Relaxed structures: Fm-3m Au(100) on F-43m InSb(100)

5 cells of Au(100) on 2 of InSb(100), with [031] along [001]; the film is strained by +0.4% and +0.4% in the plane and −0.7% along its normal. The learned potential PET-MAD placed the film on the substrate, for up to three pairs of terminations. DFT then relaxed up to 6 Å on each side of the interface, with the rest of the substrate held and the rest of the film rigid, and the same atoms of each slab alone.

The strained slab of Fm-3m Au(100) alone (Au30), relaxed in r2SCAN+rVV10:
30
Lattice="4.6157 4.6157 0 -4.6157 4.6157 0 0 0 24" pbc="T T F"
Au 1.153 1.33 6.961
Au -1.617 2.252 6.961
Au 2.076 4.1 6.962
Au -0.693 5.022 6.961
Au 0.229 7.791 6.961
Au 0.227 3.177 8.958
Au -2.542 4.1 8.957
Au 3.921 5.023 8.958
Au 1.151 5.946 8.959
Au -1.619 6.869 8.958
Au 1.149 1.333 10.991
Au -1.62 2.256 10.991
Au 2.072 4.102 10.991
Au -0.697 5.026 10.991
Au 0.226 7.795 10.991
Au 0.224 3.18 13.021
Au -2.545 4.103 13.021
Au 3.917 5.026 13.021
Au 1.148 5.949 13.021
Au -1.622 6.872 13.021
Au 1.142 1.324 15.072
Au -1.627 2.247 15.072
Au 2.065 4.094 15.072
Au -0.704 5.017 15.072
Au 0.219 7.786 15.072
Au 0.221 3.171 17.093
Au -2.549 4.094 17.093
Au 3.913 5.017 17.093
Au 1.144 5.94 17.093
Au -1.626 6.863 17.093

The interface (Au30In14Sb14), relaxed in r2SCAN+rVV10:
58
Lattice="4.6157 4.6157 0 -4.6157 4.6157 0 0 0 46.08" pbc="T T F"
Sb -0.364 2.307 6.992
In -2.288 6.902 7.016
Sb 0.401 6.923 6.993
In -4.61 4.614 8.688
In 0.002 4.613 8.686
Sb -2.303 4.629 10.345
Sb 2.312 4.602 10.342
In -2.308 2.308 11.959
In 2.308 2.308 11.959
Sb 0 2.308 13.59
Sb 0 6.923 13.59
In 0 0 15.222
In 0 4.616 15.222
Sb -2.308 4.616 16.854
Sb 2.308 4.616 16.854
In -2.308 2.308 18.486
In 2.308 2.308 18.486
Sb 0 2.308 20.118
Sb 0 6.923 20.118
In 0 0 21.75
In 0 4.616 21.75
Sb -2.333 4.53 23.351
Sb 2.335 4.635 23.425
In -2.212 6.87 24.956
In 2.134 6.918 25.178
Sb 0.048 2.818 26.534
In -0.275 5.912 26.816
Sb -4.019 4.352 27.031
Au 0.719 4.237 28.82
Au -2.117 5.122 28.85
Au -1.259 7.874 28.786
Au -0.412 1.497 28.913
Au 1.53 6.976 28.857
Au 1.568 2.392 30.888
Au -1.244 3.287 30.944
Au -3.999 4.251 30.933
Au 2.459 5.135 30.901
Au -0.331 6.033 30.899
Au 0.624 4.216 32.948
Au 1.514 6.977 32.937
Au -1.227 7.914 32.946
Au -0.306 1.457 32.952
Au -2.151 5.143 32.961
Au 1.538 2.371 34.979
Au -1.232 3.294 34.979
Au -4.001 4.217 34.979
Au 2.461 5.141 34.979
Au -0.309 6.064 34.979
Au -0.314 1.439 37.03
Au 0.609 4.208 37.03
Au -2.16 5.131 37.03
Au 1.532 6.978 37.03
Au -1.237 7.901 37.03
Au 1.534 2.362 39.05
Au -1.235 3.285 39.05
Au -4.005 4.208 39.05
Au 2.457 5.131 39.05
Au -0.312 6.054 39.05
